Relaxed structures: BaSi6 on SiGe(110)

The contact is strained to fit the semiconductor's face, in one or more orientations, and the learned potential PET-MAD chose the terminations. DFT then relaxed each cell, with the semiconductor's middle held.

A periodic cell with two interfaces (Ba11Ge38Si71), relaxed in r2SCAN:
120
Lattice="0 5.5446 0 -11.7618 0 0 -1.2265 1.8676 40.6688" pbc="T T T"
Si -9.802 2.772 0
Si -5.881 2.772 0
Si -1.96 2.772 0
Ge -7.841 4.158 0
Ge -3.921 4.158 0
Ge 0 4.158 0
Ge -9.802 1.386 1.96
Ge -5.881 1.386 1.96
Ge -1.96 1.386 1.96
Si -11.762 5.545 1.96
Si -7.841 5.545 1.96
Si -3.921 5.545 1.96
Si -9.801 2.772 3.921
Si -5.881 2.772 3.921
Si -1.96 2.772 3.921
Ge -11.762 4.158 3.921
Ge -7.841 4.158 3.921
Ge -3.921 4.158 3.921
Si -11.74 5.579 5.843
Si -3.938 5.593 5.82
Ge -9.755 1.386 5.876
Ge -5.936 1.382 5.867
Ge -1.955 1.376 5.908
Si -7.847 5.485 5.951
Ge -11.764 4.122 7.699
Ge -3.913 4.125 7.652
Si -5.869 2.761 7.821
Si -9.819 2.741 7.852
Si -1.958 2.775 7.871
Ge -7.846 4.209 8.066
Ge -10.043 1.369 9.828
Ge -5.647 1.396 9.784
Si -3.995 5.126 9.769
Si -11.687 5.061 9.86
Si -1.963 2.383 10.243
Si -7.843 5.676 10.188
Ge -1.979 5.658 11.028
Ge -4.211 3.148 11.13
Ge -11.448 3.041 11.224
Ba -7.707 2.922 12.067
Ba -4.779 6.003 13.032
Ba -10.764 5.725 13.095
Ba -2.084 3.06 13.81
Si -9.068 2.041 15.092
Si -5.383 3.58 15.086
Si -1.321 5.795 15.365
Si -11.343 1.913 16.021
Si -7.556 3.621 16.033
Si -3.692 5.277 16.028
Si -8.395 5.763 16.428
Si -4.564 1.896 16.481
Si -0.518 3.996 16.637
Si -2.561 2.929 17.506
Si -6.496 1.095 17.614
Si -10.304 4.909 17.631
Si -11.196 1.437 18.347
Si -7.319 3.179 18.375
Si -3.427 4.975 18.366
Si -1.781 1.178 18.884
Si -9.602 3.107 19.01
Si -5.74 4.883 18.984
Ba -4.627 2.251 20.211
Ba -0.697 4.111 20.173
Ba -8.526 5.982 20.298
Si -1.792 1.212 21.428
Si -9.618 3.054 21.544
Si -5.71 4.907 21.539
Si -11.254 1.346 22.121
Si -3.393 5.068 22.073
Si -7.313 3.218 22.239
Si -2.529 2.989 22.788
Si -6.425 1.137 22.94
Si -10.407 4.803 22.878
Si -4.422 2.106 23.936
Si -12.382 3.862 23.898
Si -8.428 5.691 23.899
Si -3.528 5.531 24.413
Si -11.491 1.723 24.464
Si -7.527 3.599 24.595
Si -9.213 1.823 25.326
Si -5.103 3.927 25.261
Si -1.329 5.603 25.291
Ba -10.254 4.475 26.569
Ba -6.292 6.635 26.719
Ba -2.065 2.8 27.156
Ge -4.983 3.75 27.823
Ge -7.398 3.969 28.379
Ge -1.119 5.712 29.069
Si -3.607 5.294 29.304
Ba -9.486 6.47 29.476
Ge -6.886 2.978 30.54
Si -4.864 1.541 30.644
Ge -11.062 3.585 30.619
Si -1.139 1.927 30.785
Ge -3.187 3.319 30.825
Si -8.92 2.774 31.854
Si -7.203 4.455 32.694
Si -11.065 4.726 32.762
Ge -5.173 5.938 32.761
Ge -9.042 6.073 32.834
Ge -1.266 6.122 32.822
Si -3.174 4.621 32.856
Si -5.157 1.822 34.742
Si -9.06 1.889 34.814
Si -1.224 1.895 34.808
Ge -7.086 3.249 34.79
Ge -3.194 3.233 34.804
Ge -11.033 3.295 34.75
Si -11.028 4.64 36.748
Si -7.107 4.64 36.748
Si -3.187 4.64 36.748
Ge -9.068 6.026 36.748
Ge -5.147 6.026 36.748
Ge -1.227 6.026 36.748
Si -9.068 1.868 38.709
Si -5.147 1.868 38.709
Si -1.227 1.868 38.709
Ge -11.028 3.254 38.709
Ge -7.107 3.254 38.709
Ge -3.187 3.254 38.709
